Relaxed structures: Pm-3m MgAu(110) on Ia-3 Y2O3(110)

11 cells of MgAu(110) on 2 of Y2O3(110), with [1-13] along [001]; the film is strained by −1.9% and −1.9% in the plane and +1.6% along its normal. The learned potential PET-MAD placed the film on the substrate, for up to three pairs of terminations. DFT then relaxed up to 6 Å on each side of the interface, with the rest of the substrate held and the rest of the film rigid, and the same atoms of each slab alone.

The strained slab of Pm-3m MgAu(110) alone (55 Au and 55 Mg atoms), relaxed in r2SCAN+rVV10:
110
Lattice="6.1113 8.6428 0 -12.2227 8.6428 0 0 0 23.04" pbc="T T F"
Mg -0.373 1.911 6.719
Mg 2.399 3.493 6.718
Mg -5.377 4.273 6.721
Mg -2.599 5.846 6.716
Mg 0.18 7.413 6.719
Mg -7.597 8.197 6.717
Mg 2.953 8.993 6.717
Mg -4.822 9.776 6.72
Mg -2.044 11.343 6.714
Mg -7.041 13.697 6.719
Mg -4.269 15.279 6.72
Au -2.871 3.098 6.944
Au -0.102 4.663 6.945
Au 2.684 6.242 6.943
Au -5.096 7.024 6.944
Au 5.447 7.804 6.944
Au -2.321 8.595 6.945
Au -10.091 9.385 6.944
Au 0.452 10.164 6.945
Au -7.327 10.947 6.944
Au -4.539 12.526 6.944
Au -1.771 14.092 6.944
Au 1.011 2.705 9.161
Mg -1.489 3.883 9.206
Au -3.989 5.062 9.159
Mg 1.289 5.456 9.201
Mg -6.49 6.239 9.201
Au -1.213 6.632 9.156
Mg 4.065 7.025 9.206
Au -8.99 7.418 9.159
Mg -3.713 7.813 9.204
Au 1.566 8.205 9.161
Mg -11.49 8.598 9.198
Au -6.214 8.989 9.159
Mg -0.935 9.382 9.205
Au 4.343 9.775 9.16
Mg -8.713 10.169 9.207
Au -3.433 10.562 9.159
Mg 1.844 10.956 9.201
Mg -5.934 11.74 9.201
Au -0.657 12.132 9.158
Au -8.434 12.918 9.158
Mg -3.157 13.312 9.205
Au -5.656 14.49 9.16
Mg -0.381 1.922 11.532
Au -2.881 3.1 11.532
Mg 2.397 3.493 11.532
Mg -5.381 4.279 11.532
Au -0.103 4.672 11.532
Mg -2.603 5.85 11.532
Au 2.675 6.243 11.532
Au -5.103 7.029 11.532
Mg 0.175 7.422 11.532
Au 5.453 7.815 11.532
Mg -7.603 8.207 11.532
Au -2.325 8.6 11.532
Mg 2.952 8.993 11.532
Au -10.103 9.386 11.532
Mg -4.826 9.779 11.532
Au 0.452 10.172 11.532
Au -7.326 10.957 11.532
Mg -2.048 11.35 11.532
Au -4.548 12.529 11.532
Mg -7.048 13.707 11.532
Au -1.77 14.1 11.532
Mg -4.27 15.279 11.532
Au 1.01 2.704 13.862
Mg -1.49 3.882 13.854
Au -3.991 5.061 13.862
Mg 1.288 5.453 13.854
Mg -6.49 6.239 13.854
Au -1.213 6.632 13.862
Mg 4.065 7.024 13.854
Au -8.991 7.418 13.862
Mg -3.713 7.81 13.854
Au 1.565 8.204 13.862
Mg -11.491 8.596 13.854
Au -6.213 8.989 13.862
Mg -0.935 9.382 13.854
Au 4.343 9.775 13.862
Mg -8.713 10.167 13.854
Au -3.435 10.561 13.862
Mg 1.843 10.953 13.854
Mg -5.935 11.739 13.854
Au -0.657 12.132 13.862
Au -8.435 12.918 13.862
Mg -3.157 13.31 13.854
Au -5.657 14.489 13.862
Au -2.876 3.09 16.084
Au -0.098 4.662 16.084
Au 2.68 6.233 16.084
Au -5.098 7.019 16.084
Au 5.457 7.804 16.084
Au -2.321 8.59 16.084
Au -10.099 9.376 16.084
Au 0.457 10.162 16.084
Au -7.321 10.947 16.084
Au -4.543 12.519 16.084
Au -1.765 14.09 16.084
Mg -0.375 1.913 16.278
Mg 2.402 3.484 16.278
Mg -5.376 4.27 16.278
Mg -2.598 5.841 16.278
Mg 0.18 7.413 16.278
Mg -7.598 8.198 16.278
Mg 2.958 8.984 16.278
Mg -4.82 9.77 16.278
Mg -2.042 11.341 16.278
Mg -7.042 13.698 16.278
Mg -4.264 15.27 16.278

The interface (55 Au, 55 Mg, 120 O and 80 Y atoms), relaxed in r2SCAN+rVV10:
310
Lattice="6.1113 8.6428 0 -12.2227 8.6428 0 0 0 43.2" pbc="T T F"
O 0.858 4.26 6.957
O -8.394 10.981 7.02
O 0.773 10.981 7.02
O -2.197 12.902 6.957
Y -7.908 8.86 7.146
Y 1.259 8.86 7.146
O -2.515 5.924 7.176
O -6.718 6.985 7.218
O 2.449 6.985 7.218
O -5.571 14.566 7.176
Y 1.542 2.227 7.325
Y -1.514 10.87 7.325
Y -4.557 6.529 7.352
Y 4.61 6.529 7.352
O -0.659 1.963 7.528
Y -1.24 4.171 7.5
O -3.715 10.606 7.528
Y -4.295 12.814 7.5
O -9.955 8.663 7.564
O -0.788 8.663 7.564
Y -7.443 5.346 8.667
Y 1.724 5.346 8.667
O -5.128 5.229 8.944
O -3.915 7.834 8.901
O 5.252 7.834 8.901
O -8.183 13.872 8.944
Y -1.715 7.266 8.976
O -6.97 9.462 8.966
O 2.197 9.462 8.966
Y -4.771 15.909 8.976
Y -7.813 11.641 9.056
Y 1.353 11.641 9.056
O 2.087 3.109 9.243
O -2.564 3.384 9.198
O -0.466 5.402 9.2
O -0.969 11.751 9.243
O -5.62 12.027 9.198
O -3.521 14.044 9.2
Y -1.69 1.26 9.304
Y -4.746 9.903 9.304
O -9.899 8.544 10.613
O -0.732 8.544 10.613
O -7.11 6.441 10.688
O 2.057 6.441 10.688
Y -4.788 6.633 10.733
Y 4.379 6.633 10.733
O -0.462 2.312 10.88
O -3.517 10.955 10.88
Y -1.515 4.332 10.952
O -2.58 6.342 11.014
Y -7.643 8.645 10.966
Y 1.524 8.645 10.966
Y -4.57 12.975 10.952
O -5.636 14.985 11.014
Y -10.487 10.668 11.183
Y -1.32 10.668 11.183
O -8.169 10.855 11.184
O 0.998 10.855 11.184
O -5.371 8.72 11.276
O 3.796 8.72 11.276
Y -10.496 7.422 12.573
Y -1.329 7.422 12.573
O -2.583 3.242 12.652
O -0.473 5.26 12.734
O -5.117 5.587 12.661
O -5.638 11.884 12.652
O -3.529 13.903 12.734
O -8.173 14.229 12.661
Y -1.329 1.361 12.816
Y -7.441 5.683 12.816
Y 1.726 5.683 12.816
Y -4.385 10.004 12.816
O 2.061 3.468 12.899
O -0.994 12.111 12.899
O -8.306 7.841 12.972
O 0.861 7.841 12.972
O -11.361 9.449 12.98
O -2.194 9.449 12.98
Y -4.782 3.381 13.059
Y -7.838 12.024 13.059
Y -1.726 4.462 14.444
O -2.329 6.713 14.45
O -5.25 8.638 14.368
O 3.917 8.638 14.368
Y -4.782 13.105 14.444
O -5.385 15.356 14.45
O -8.44 10.482 14.606
O 0.727 10.482 14.606
Y 1.528 2.161 14.687
Y -4.583 6.482 14.687
Y 4.583 6.482 14.687
Y -1.528 10.803 14.687
O -0.727 2.482 14.769
O -3.782 11.125 14.769
O -6.838 6.251 14.925
O 2.329 6.251 14.925
Y -7.441 8.502 14.931
Y 1.726 8.502 14.931
O -3.917 4.326 15.007
O -6.973 12.969 15.007
Y -1.329 0.94 16.315
Y -4.385 9.583 16.315
O 2.194 3.515 16.395
O -0.862 5.123 16.403
O -0.862 12.158 16.395
O -3.917 13.766 16.403
O -11.228 9.496 16.476
O -2.061 9.496 16.476
Y -1.726 7.282 16.559
O -8.694 7.704 16.641
O 0.473 7.704 16.641
Y -7.838 11.603 16.559
Y 1.329 11.603 16.559
Y -4.782 15.924 16.559
O -4.05 7.377 16.714
O 5.117 7.377 16.714
O -6.584 9.722 16.723
O 2.583 9.722 16.723
Y -7.838 5.542 16.802
Y 1.329 5.542 16.802
O -3.782 4.231 18.111
O -6.838 12.874 18.111
O -0.994 2.119 18.192
Y 1.329 2.301 18.187
O -4.05 10.761 18.192
Y -1.726 10.944 18.187
O -6.584 6.624 18.349
O 2.583 6.624 18.349
Y -1.528 4.321 18.43
Y -7.639 8.643 18.43
Y 1.528 8.643 18.43
Y -4.583 12.964 18.43
O -8.694 10.661 18.511
O 0.473 10.661 18.511
O 0.727 4.412 18.749
Y -4.385 6.342 18.673
O -2.061 6.524 18.668
O -2.329 13.055 18.749
Y -7.441 14.984 18.673
O -5.117 15.167 18.668
Y -7.421 11.747 20.033
Y -4.392 3.118 20.054
O -8.7 7.531 20.128
O 0.461 7.529 20.109
O -11.229 9.861 20.125
O -2.065 9.88 20.139
O -6.57 9.581 20.183
O 2.597 9.57 20.174
Y -1.337 1.358 20.288
Y -7.416 5.67 20.313
Y 1.726 5.665 20.304
Y -4.391 10.024 20.309
O -4.041 7.807 20.397
O 5.129 7.783 20.385
O -2.195 3.532 20.468
O -5.229 5.171 20.463
Y -1.738 7.688 20.531
O -5.226 12.204 20.509
O -8.292 13.78 20.462
Y -4.781 16.325 20.546
O -8.503 11.015 21.799
O 0.695 10.974 21.846
O 0.826 4.315 21.891
Y 1.352 8.741 21.885
Y -7.834 8.763 21.9
O -2.144 12.929 21.919
O -2.334 6.214 22.165
Y 4.547 6.506 22.164
Y -10.712 10.775 22.169
Y -1.514 10.751 22.16
O -5.358 14.825 22.188
Y -4.598 6.544 22.261
O 2.292 6.744 22.254
O -6.846 6.795 22.286
O -0.731 1.908 22.398
Y -1.356 4.189 22.433
O -3.793 10.604 22.436
O -0.839 8.604 22.52
Y -4.358 12.85 22.543
O -10.031 8.622 22.555
O -5.12 4.933 23.523
O 2.403 9.527 23.582
O -6.844 9.62 23.589
Y 1.711 5.113 23.81
Y -7.874 11.607 23.839
O -8.217 13.825 23.837
Y -1.172 13.756 23.763
Y 1.41 11.528 23.91
Y -1.659 7.299 24.017
O 5.268 7.776 23.99
Y -4.701 15.901 24.043
O -2.473 3.356 24.141
O -10.06 11.652 24.055
O -3.766 7.974 24.246
Y 4.351 9.825 24.192
Y -4.887 9.936 24.207
O -0.882 11.464 24.16
O -5.679 12.113 24.225
O -0.516 5.409 24.306
O -3.358 14.142 24.283
Mg 4.512 6.479 25.308
Mg -1.619 4.322 25.685
Mg -1.229 10.659 25.906
Mg -5.951 12.461 26.25
Mg -3.191 13.846 26.313
Mg -3.648 8.181 26.423
Au -0.931 8.122 26.814
Au 1.822 8.89 26.796
Au -4 5.529 26.893
Mg -6.569 7.04 26.858
Au -9.155 7.996 26.92
Mg -8.886 10.694 26.929
Au -3.662 11.036 26.943
Au 0.741 3.389 27.039
Mg 1.128 6.201 27.009
Mg -11.626 9.217 27.005
Au -6.239 9.719 27.022
Au -0.586 13.025 26.987
Au -8.715 13.367 27
Au -5.584 15.098 26.985
Au -1.794 1.808 27.093
Mg 1.765 11.522 27.197
Mg -2.509 6.505 28.941
Au -4.6 13.11 28.887
Au -5.008 7.685 29.082
Mg -2.122 11.996 29.131
Au -7.946 6.078 29.187
Au 2.706 6.857 29.215
Au 5.364 8.354 29.223
Au -2.35 9.248 29.172
Au -7.359 11.565 29.166
Mg -7.093 14.274 29.17
Mg -0.412 2.511 29.338
Au -2.842 3.763 29.291
Mg 2.324 4.088 29.323
Mg -5.378 4.957 29.331
Au -0.154 5.284 29.277
Mg 0.205 8.069 29.293
Mg -7.624 8.797 29.272
Mg 2.886 9.594 29.281
Au -10.14 9.975 29.297
Mg -4.868 10.407 29.341
Au 0.302 10.825 29.322
Mg -4.311 15.857 29.319
Au -1.804 1.745 31.599
Au 0.974 3.317 31.599
Mg -1.526 4.495 31.599
Au -4.026 5.674 31.599
Mg 1.252 6.067 31.599
Mg -6.526 6.852 31.599
Au -1.248 7.245 31.599
Mg 4.03 7.638 31.599
Au -9.026 8.031 31.599
Mg -3.748 8.424 31.599
Au 1.53 8.817 31.599
Mg -11.526 9.21 31.599
Au -6.248 9.602 31.599
Mg -0.97 9.995 31.599
Mg -8.748 10.781 31.599
Au -3.47 11.174 31.599
Mg 1.807 11.567 31.599
Mg -5.971 12.352 31.599
Au -0.693 12.745 31.599
Au -8.471 13.531 31.599
Mg -3.193 13.924 31.599
Au -5.693 15.102 31.599
Mg -0.413 2.527 33.921
Au -2.913 3.706 33.929
Mg 2.365 4.098 33.921
Mg -5.413 4.884 33.921
Au -0.136 5.277 33.929
Au -7.914 6.063 33.929
Mg -2.635 6.455 33.921
Au 2.642 6.849 33.929
Au -5.136 7.635 33.929
Mg 0.142 8.027 33.921
Au 5.42 8.42 33.929
Mg -7.636 8.812 33.921
Au -2.358 9.206 33.929
Mg 2.92 9.598 33.921
Au -10.136 9.992 33.929
Mg -4.858 10.384 33.921
Au 0.42 10.777 33.929
Au -7.358 11.563 33.929
Mg -2.08 11.955 33.921
Au -4.58 13.134 33.929
Mg -7.08 14.312 33.921
Mg -4.302 15.884 33.921
Au -1.799 1.735 36.151
Au 0.979 3.307 36.151
Au -4.021 5.664 36.151
Au -1.243 7.235 36.151
Au -9.021 8.021 36.151
Au 1.534 8.807 36.151
Au -6.244 9.592 36.151
Au -3.466 11.164 36.151
Au -0.688 12.735 36.151
Au -8.466 13.521 36.151
Au -5.688 15.092 36.151
Mg -1.52 4.486 36.345
Mg 1.257 6.058 36.345
Mg -6.521 6.843 36.345
Mg 4.035 7.629 36.345
Mg -3.743 8.415 36.345
Mg -11.521 9.2 36.345
Mg -0.965 9.986 36.345
Mg -8.743 10.772 36.345
Mg 1.813 11.558 36.345
Mg -5.965 12.343 36.345
Mg -3.187 13.915 36.345
